Relaxed surfaces of Cu2CdSiTe4 (I-42m)

Miller indices refer to the conventional cell with roughly a = 6.2 Å, c = 12.0 Å. A slab's termination, or an adsorbate's site, needn't be the most stable one. Unless it was free, the lattice is the bulk crystal's, which may come from another functional.

A (001) slab (2 Cd, 4 Cu, 2 Si and 8 Te atoms), relaxed in r2SCAN+rVV10:
16
Lattice="6.1161 0 0 0 6.1161 0 0 0 26.1674" pbc="T T F"
Te 1.859 1.525 8.504
Cu 0 3.058 8.463
Te 4.257 4.591 8.504
Cd 0 0 10.062
Si 3.058 3.058 10.153
Te 4.5 1.663 11.727
Te 1.616 4.453 11.727
Cu 3.058 0 13.031
Cu 0 3.058 13.136
Te 1.442 1.395 14.44
Te 4.674 4.721 14.44
Si 0 0 16.014
Cd 3.058 3.058 16.106
Cu 3.058 0 17.705
Te 4.917 1.533 17.664
Te 1.199 4.583 17.664

A (001) slab (2 Cd, 4 Cu, 2 Si and 8 Te atoms), relaxed in r2SCAN+rVV10 with the first 11 atoms held:
16
Lattice="6.1161 0 0 0 6.1161 0 0 0 26.1674" pbc="T T F"
Cu 0 3.058 7.213
Te 1.859 1.525 7.254
Te 4.257 4.591 7.254
Cd 0 0 8.812
Si 3.058 3.058 8.903
Te 4.5 1.663 10.477
Te 1.616 4.453 10.477
Cu 3.058 0 11.781
Cu 0 3.058 11.886
Te 1.442 1.395 13.19
Te 4.674 4.721 13.19
Si 6.088 6.098 14.834
Cd 3.057 3.192 14.919
Cu 2.399 0.439 15.478
Te 4.628 1.31 16.406
Te 1.162 4.6 16.493
